Relaxed structures: Fd-3m Si(110) on Pnma GdGaO3(001)

2 cells of Si(110) on 1 of GdGaO3(001), with [001] along [100]; the film is strained by +1.8% and −1.3% in the plane and −0.2% along its normal. The learned potential PET-MAD placed the film on the substrate, for up to three pairs of terminations. DFT then relaxed up to 6 Å on each side of the interface, with the rest of the substrate held and the rest of the film rigid, and the same atoms of each slab alone.

The strained slab of Fd-3m Si(110) alone (H4Si48), relaxed in r2SCAN+rVV10:
52
Lattice="5.5285 0 0 0 7.5784 0 0 0 35.84" pbc="T T F"
Si 0.963 2.038 6.7
Si 0.963 5.827 6.7
Si 2.104 0.143 7.4
Si 2.105 3.932 7.4
Si 3.923 0.142 8.808
Si 5.29 2.036 8.754
Si 3.923 3.931 8.808
Si 5.29 5.825 8.754
Si 2.489 0.142 10.717
Si 1.097 2.037 10.7
Si 2.489 3.931 10.717
Si 1.097 5.826 10.7
Si 3.875 0.141 12.63
Si 5.263 2.037 12.63
Si 3.875 3.931 12.63
Si 5.263 5.826 12.63
Si 2.499 0.142 14.545
Si 1.111 2.036 14.546
Si 2.499 3.931 14.545
Si 1.111 5.825 14.546
Si 3.875 0.141 16.461
Si 5.263 2.037 16.461
Si 3.875 3.931 16.461
Si 5.263 5.826 16.461
Si 2.499 0.142 18.376
Si 1.111 2.036 18.376
Si 2.499 3.931 18.376
Si 1.111 5.825 18.376
Si 3.875 0.141 20.292
Si 5.263 2.037 20.291
Si 3.875 3.931 20.292
Si 5.263 5.826 20.291
Si 2.499 0.142 22.207
Si 1.111 2.036 22.207
Si 2.499 3.931 22.207
Si 1.111 5.825 22.207
Si 3.877 0.145 24.115
Si 5.263 2.04 24.116
Si 3.877 3.934 24.115
Si 5.263 5.829 24.116
Si 2.496 0.148 26.023
Si 1.115 2.044 26.022
Si 2.496 3.938 26.023
Si 1.115 5.833 26.022
Si 3.889 0.154 27.908
Si 5.248 2.049 27.908
Si 3.889 3.943 27.908
Si 5.248 5.838 27.908
H 3.045 0.154 29.142
H 0.565 2.051 29.142
H 3.045 3.943 29.142
H 0.565 5.84 29.142
